Relaxed crystal structures

Fe2C (Pnnm), relaxed in r2SCAN+rVV10:
{"group": "Pnnm", "cell": {"a": 4.202, "b": 4.803, "c": 2.79}, "sites": [["Fe", "4g", 0.2482, 0.3422, 0], ["C", "2a", 0, 0, 0]]}

Fe2C (Pnnm), relaxed in optB88-vdW:
{"group": "Pnnm", "cell": {"a": 4.253, "b": 4.703, "c": 2.823}, "sites": [["Fe", "4g", 0.2478, 0.3462, 0], ["C", "2a", 0, 0, 0]]}

V3Mn4Al (Pmmm), relaxed in r2SCAN+rVV10:
{"group": "Pmmm", "cell": {"a": 3.007, "b": 4.217, "c": 8.43}, "sites": [["V", "1a", 0, 0, 0], ["V", "2r", 0, 0.5, 0.2561], ["Mn", "1f", 0.5, 0.5, 0], ["Mn", "1h", 0.5, 0.5, 0.5], ["Mn", "2s", 0.5, 0, 0.2454], ["Al", "1c", 0, 0, 0.5]]}

USe2Br2 (P-1), relaxed in r2SCAN+rVV10:
{"group": "P-1", "cell": {"a": 7.125, "b": 7.47, "c": 7.485, "alpha": 66.5, "beta": 67.18, "gamma": 61.52}, "sites": [["U", "2i", 0.1438, 0.2078, 0.0019], ["Se", "2i", 0.0733, 0.5891, 0.6704], ["Se", "2i", 0.2494, 0.4645, 0.1275], ["Br", "2i", 0.1874, 0.9789, 0.7486], ["Br", "2i", 0.407, 0.8392, 0.2515]]}

Mn2Pd5Sn (Pbam), relaxed in r2SCAN+rVV10:
{"group": "Pbam", "cell": {"a": 5.507, "b": 10.907, "c": 4.09}, "sites": [["Mn", "4g", 0.1937, 0.1389, 0], ["Pd", "2b", 0, 0, 0.5], ["Pd", "4g", 0.2103, 0.3839, 0], ["Pd", "4h", 0.0528, 0.7463, 0.5], ["Sn", "2d", 0, 0.5, 0.5]]}

FeCo3Al2 (P4/mmm), relaxed in r2SCAN+rVV10:
{"group": "P4/mmm", "cell": {"a": 2.828, "c": 8.499}, "sites": [["Fe", "1a", 0, 0, 0], ["Co", "1d", 0.5, 0.5, 0.5], ["Co", "2h", 0.5, 0.5, 0.161], ["Al", "2g", 0, 0, 0.3321]]}

FeCo3Al2 (P-3m1), relaxed in r2SCAN+rVV10:
{"group": "P-3m1", "cell": {"a": 3.984, "c": 4.898}, "sites": [["Fe", "1a", 0, 0, 0], ["Co", "1b", 0, 0, 0.5], ["Co", "2d", "1/3", "2/3", 0.1625], ["Al", "2d", "1/3", "2/3", 0.6682]]}

CoAl (Pm-3m), relaxed in r2SCAN+rVV10:
{"group": "Pm-3m", "cell": {"a": 2.828}, "sites": [["Co", "1a", 0, 0, 0], ["Al", "1b", 0.5, 0.5, 0.5]]}

CoAl (Pm-3m), relaxed in optB88-vdW:
{"group": "Pm-3m", "cell": {"a": 2.845}, "sites": [["Co", "1a", 0, 0, 0], ["Al", "1b", 0.5, 0.5, 0.5]]}

V3Mn4Al (Im-3m), relaxed in r2SCAN+rVV10:
{"group": "Im-3m", "cell": {"a": 5.974}, "sites": [["Al", "2a", 0, 0, 0], ["V", "6b", 0, 0.5, 0.5], ["Mn", "8c", 0.25, 0.25, 0.25]]}
